Relaxed structures: R-3m B6O(01-12) on Cmcm Ta3N5(110)

2 cells of B6O(01-12) on 1 of Ta3N5(110), with [2-1-10] along [1-10]; the film is strained by +1.9% and +0.1% in the plane and −0.4% along its normal. The learned potential PET-MAD placed the film on the substrate, for up to three pairs of terminations. DFT then relaxed up to 6 Å on each side of the interface, with the rest of the substrate held and the rest of the film rigid, and the same atoms of each slab alone.

The interface (120 B, 70 N, 20 O and 42 Ta atoms), relaxed in r2SCAN+rVV10:
252
Lattice="5.4743 0 0 0 10.272 0 0 0 56" pbc="T T F"
N 0.017 5.902 6.746
N 0.022 9.509 6.748
N 0.725 2.568 7.05
Ta 0.86 7.705 7.282
Ta 1.366 0.642 7.467
Ta 1.364 4.5 7.467
N 2.422 6.398 7.589
N 2.427 9.009 7.585
N 3.302 1.212 7.949
N 3.303 3.927 7.944
Ta 4.069 5.758 8.225
Ta 4.071 9.65 8.227
Ta 4.644 2.568 8.502
N 5.16 7.705 8.773
N 0.367 0.751 9.035
N 0.366 4.384 9.034
N 3.914 5.898 10.34
N 3.913 9.512 10.34
N 4.569 2.568 10.596
Ta 4.955 7.702 10.799
Ta 0.092 0.607 11.027
Ta 0.092 4.526 11.027
N 0.919 6.36 11.38
N 0.922 9.046 11.381
N 1.83 1.224 11.648
N 1.83 3.912 11.648
Ta 2.659 5.753 11.961
Ta 2.659 9.655 11.961
Ta 3.265 2.568 12.191
N 3.649 7.704 12.336
N 4.333 0.757 12.594
N 4.333 4.379 12.594
N 2.53 5.893 13.983
N 2.53 9.515 13.983
N 3.214 2.568 14.242
Ta 3.597 7.704 14.387
Ta 4.203 0.617 14.616
Ta 4.203 4.519 14.616
N 5.033 6.36 14.93
N 5.033 9.048 14.93
N 0.459 1.224 15.271
N 0.459 3.912 15.271
Ta 1.289 5.753 15.585
Ta 1.289 9.655 15.585
Ta 1.895 2.568 15.814
N 2.278 7.704 15.959
N 2.962 0.757 16.218
N 2.962 4.379 16.218
N 1.159 5.893 17.607
N 1.159 9.515 17.607
N 1.843 2.568 17.865
Ta 2.226 7.704 18.011
Ta 2.832 0.617 18.24
Ta 2.832 4.519 18.24
N 3.662 6.36 18.554
N 3.662 9.048 18.554
N 4.563 1.224 18.894
N 4.563 3.912 18.894
Ta 5.392 5.753 19.208
Ta 5.392 9.655 19.208
Ta 0.524 2.568 19.437
N 0.907 7.704 19.582
N 1.591 0.757 19.841
N 1.591 4.379 19.841
N 5.263 5.893 21.23
N 5.263 9.515 21.23
N 0.472 2.568 21.489
Ta 0.856 7.704 21.634
Ta 1.462 0.617 21.863
Ta 1.462 4.519 21.863
N 2.291 6.36 22.177
N 2.291 9.048 22.177
N 3.192 1.224 22.518
N 3.192 3.912 22.518
Ta 4.021 5.753 22.832
Ta 4.021 9.655 22.832
Ta 4.627 2.568 23.061
N 5.011 7.704 23.206
N 0.221 0.757 23.465
N 0.221 4.379 23.465
N 3.892 5.893 24.854
N 3.892 9.515 24.854
N 4.576 2.568 25.112
Ta 4.959 7.704 25.257
Ta 0.091 0.617 25.486
Ta 0.091 4.519 25.486
N 0.904 6.369 25.811
N 0.925 9.046 25.846
N 1.845 1.204 26.075
N 1.812 3.926 26.139
Ta 2.633 5.775 26.434
Ta 2.666 9.624 26.503
Ta 3.22 2.531 26.624
N 3.612 7.767 26.833
N 4.295 4.345 26.988
N 4.374 0.726 27.176
N 2.624 5.932 28.449
N 3.08 2.579 28.608
N 2.449 9.574 28.664
Ta 4.326 4.695 28.91
Ta 3.602 7.735 28.971
N 5.224 6.55 29.051
Ta 4.245 0.583 29.224
N 0.624 4.119 29.632
Ta 1.2 5.949 30.13
Ta 2.092 2.882 30.197
N 4.785 9.12 30.201
Ta 1.279 10.058 30.244
N 0.217 1.485 30.549
N 3.481 4.261 30.613
N 2.727 7.108 30.638
N 2.845 1.06 30.845
B 4.513 8.603 31.638
B 4.111 3.522 31.747
B 5.138 2.007 31.877
B 5.319 7.004 31.94
B 3.513 7.194 31.885
B 3.402 1.827 32.019
O 1.61 9.181 32.198
O 1.523 3.981 32.292
B 0.223 3.483 32.72
B 0.367 8.566 32.732
B 2.936 8.668 32.685
B 2.758 3.437 32.856
B 4.303 6.11 33.123
B 4.347 0.977 33.189
B 4.242 4.415 33.242
B 4.391 9.572 33.159
B 0.253 1.966 33.623
B 0.297 7.069 33.628
B 2.904 7.123 33.597
B 2.852 1.92 33.698
O 1.547 1.324 34.078
O 1.61 6.484 34.067
B 5.19 3.489 34.431
B 5.247 8.627 34.416
B 3.443 8.655 34.391
B 3.397 3.462 34.489
B 4.306 1.957 34.695
B 4.325 7.106 34.651
B 1.566 0.611 35.385
B 1.589 5.762 35.372
B 0.676 4.238 35.623
B 0.686 9.363 35.632
B 2.489 9.374 35.62
B 2.469 4.233 35.651
O 4.32 1.24 35.991
O 4.312 6.382 35.967
B 0.147 0.637 36.419
B 3.008 0.64 36.421
B 0.147 5.774 36.419
B 3.008 5.776 36.421
B 1.573 1.613 36.887
B 1.58 3.303 36.857
B 1.573 6.749 36.887
B 1.58 8.438 36.857
B 0.149 4.275 37.324
B 3.01 4.28 37.33
B 0.149 9.411 37.324
B 3.01 9.416 37.33
O 4.319 3.665 37.761
O 4.319 8.801 37.761
B 0.676 0.682 38.118
B 2.471 0.684 38.117
B 0.676 5.818 38.118
B 2.471 5.82 38.117
B 1.575 4.294 38.371
B 1.575 9.43 38.371
B 4.319 2.94 39.068
B 4.319 8.076 39.068
B 3.419 1.418 39.319
B 5.217 1.419 39.322
B 3.419 6.554 39.319
B 5.217 6.554 39.322
O 1.577 3.571 39.678
O 1.577 8.707 39.678
B 0.271 2.96 40.113
B 2.884 2.957 40.111
B 0.271 8.096 40.113
B 2.884 8.093 40.111
B 4.317 0.486 40.549
B 4.317 5.622 40.549
B 4.31 3.933 40.579
B 4.31 9.069 40.579
B 0.273 1.464 41.022
B 2.886 1.459 41.016
B 0.273 6.6 41.022
B 2.886 6.595 41.016
O 1.581 0.849 41.453
O 1.581 5.985 41.453
B 3.413 3.002 41.81
B 5.208 3.004 41.809
B 3.413 8.137 41.81
B 5.208 8.14 41.809
B 4.312 1.478 42.063
B 4.312 6.614 42.063
B 1.581 0.123 42.76
B 1.581 5.259 42.76
B 0.681 3.738 43.011
B 2.48 3.738 43.013
B 0.681 8.874 43.011
B 2.48 8.874 43.013
O 4.314 0.755 43.369
O 4.314 5.891 43.369
B 0.147 0.141 43.803
B 3.008 0.143 43.805
B 0.147 5.277 43.803
B 3.008 5.279 43.805
B 1.58 2.806 44.241
B 1.58 7.942 44.241
B 1.573 1.116 44.271
B 1.573 6.252 44.271
B 0.149 3.779 44.708
B 3.01 3.784 44.714
B 0.149 8.915 44.708
B 3.01 8.92 44.714
O 4.316 3.165 45.136
O 4.316 8.301 45.136
B 0.673 0.19 45.502
B 2.481 0.192 45.502
B 0.673 5.326 45.502
B 2.481 5.328 45.502
B 1.577 3.803 45.737
B 1.577 8.939 45.737
B 4.313 2.446 46.445
B 4.313 7.582 46.445
B 3.429 0.928 46.694
B 5.199 0.926 46.693
B 3.429 6.064 46.694
B 5.199 6.062 46.693
O 1.577 3.064 47.027
O 1.577 8.2 47.027
B 0.295 2.463 47.463
B 2.86 2.462 47.463
B 0.295 7.599 47.463
B 2.86 7.598 47.463
B 4.314 5.104 47.931
B 4.314 10.24 47.931
B 4.315 3.457 47.96
B 4.315 8.593 47.96
B 0.35 0.897 48.396
B 2.804 0.896 48.391
B 0.35 6.033 48.396
B 2.804 6.032 48.391
O 1.578 0.303 48.734
O 1.578 5.439 48.734
B 3.506 2.392 49.06
B 5.123 2.392 49.06
B 3.506 7.528 49.06
B 5.123 7.528 49.06
B 4.315 1.013 49.317
B 4.315 6.149 49.317

The strained slab of R-3m B6O(01-12) alone (120 B and 20 O atoms), relaxed in r2SCAN+rVV10:
140
Lattice="5.4743 0 0 0 10.272 0 0 0 30.72" pbc="T T F"
B 4.326 3.418 6.618
B 4.326 8.554 6.618
B 3.527 2.061 6.862
B 5.124 2.061 6.862
B 3.528 7.197 6.862
B 5.124 7.197 6.862
O 1.589 4.119 7.153
O 1.589 9.255 7.153
B 0.362 3.546 7.515
B 2.815 3.547 7.515
B 0.362 8.682 7.515
B 2.815 8.683 7.515
B 4.326 0.996 7.977
B 4.326 4.48 8.001
B 4.326 6.132 7.977
B 4.326 9.616 8.001
B 0.307 1.981 8.449
B 2.87 1.982 8.449
B 0.307 7.117 8.449
B 2.87 7.118 8.449
O 1.589 1.374 8.889
O 1.589 6.51 8.889
B 3.438 3.522 9.219
B 5.214 3.522 9.218
B 3.438 8.658 9.219
B 5.214 8.658 9.218
B 4.325 2 9.476
B 4.326 7.136 9.476
B 1.588 0.64 10.179
B 1.588 5.776 10.179
B 0.691 4.256 10.422
B 2.489 4.257 10.424
B 0.691 9.392 10.422
B 2.489 9.393 10.424
O 4.325 1.271 10.778
O 4.325 6.407 10.778
B 0.157 0.659 11.215
B 3.018 0.662 11.217
B 0.157 5.795 11.215
B 3.018 5.798 11.217
B 1.583 1.635 11.683
B 1.59 3.325 11.653
B 1.583 6.771 11.683
B 1.59 8.46 11.653
B 0.159 4.297 12.12
B 3.02 4.302 12.126
B 0.159 9.433 12.12
B 3.02 9.438 12.126
O 4.329 3.687 12.557
O 4.329 8.823 12.557
B 0.686 0.704 12.914
B 2.481 0.706 12.913
B 0.686 5.84 12.914
B 2.481 5.842 12.913
B 1.585 4.316 13.167
B 1.585 9.452 13.167
B 4.329 2.962 13.864
B 4.329 8.098 13.864
B 3.429 1.44 14.115
B 5.227 1.44 14.117
B 3.429 6.576 14.115
B 5.227 6.577 14.117
O 1.587 3.593 14.473
O 1.587 8.729 14.473
B 0.281 2.982 14.909
B 2.894 2.979 14.907
B 0.281 8.118 14.909
B 2.894 8.115 14.907
B 4.327 0.508 15.345
B 4.327 5.644 15.345
B 4.32 3.955 15.375
B 4.32 9.091 15.375
B 0.283 1.486 15.818
B 2.896 1.481 15.812
B 0.283 6.622 15.818
B 2.896 6.617 15.812
O 1.591 0.871 16.249
O 1.591 6.007 16.249
B 3.423 3.024 16.605
B 5.218 3.026 16.605
B 3.423 8.159 16.605
B 5.218 8.162 16.605
B 4.322 1.5 16.859
B 4.322 6.636 16.859
B 1.591 0.145 17.556
B 1.591 5.281 17.556
B 0.692 3.76 17.807
B 2.49 3.76 17.809
B 0.692 8.896 17.807
B 2.49 8.896 17.809
O 4.324 0.777 18.165
O 4.324 5.913 18.165
B 0.157 0.163 18.599
B 3.018 0.165 18.601
B 0.157 5.299 18.599
B 3.018 5.301 18.601
B 1.59 2.828 19.037
B 1.59 7.964 19.037
B 1.583 1.138 19.067
B 1.583 6.274 19.067
B 0.159 3.801 19.503
B 3.02 3.806 19.509
B 0.159 8.937 19.503
B 3.02 8.942 19.509
O 4.326 3.187 19.931
O 4.326 8.323 19.931
B 0.683 0.212 20.298
B 2.491 0.214 20.298
B 0.683 5.348 20.298
B 2.491 5.35 20.298
B 1.587 3.825 20.533
B 1.587 8.961 20.533
B 4.323 2.468 21.241
B 4.323 7.604 21.241
B 3.439 0.95 21.489
B 5.209 0.948 21.489
B 3.439 6.086 21.489
B 5.209 6.084 21.489
O 1.587 3.086 21.822
O 1.587 8.222 21.822
B 0.305 2.485 22.259
B 2.87 2.484 22.259
B 0.305 7.621 22.259
B 2.87 7.62 22.259
B 4.324 5.125 22.727
B 4.324 10.262 22.727
B 4.325 3.479 22.756
B 4.325 8.615 22.756
B 0.36 0.919 23.192
B 2.814 0.918 23.187
B 0.36 6.055 23.192
B 2.814 6.054 23.187
O 1.588 0.325 23.53
O 1.588 5.46 23.53
B 3.515 2.414 23.856
B 5.133 2.414 23.855
B 5.133 7.55 23.855
B 3.515 7.55 23.856
B 4.325 1.035 24.113
B 4.325 6.171 24.113
